Relaxed crystal structures

LiHf2N3 (P63/mmc), relaxed in r2SCAN:
{"group": "P6_3/mmc", "cell": {"a": 3.627, "c": 13.493}, "sites": [["Li", "2c", "1/3", "2/3", 0.25], ["N", "2d", "1/3", "2/3", 0.75], ["Hf", "4f", "1/3", "2/3", 0.601], ["N", "4f", "1/3", "2/3", 0.4213]]}
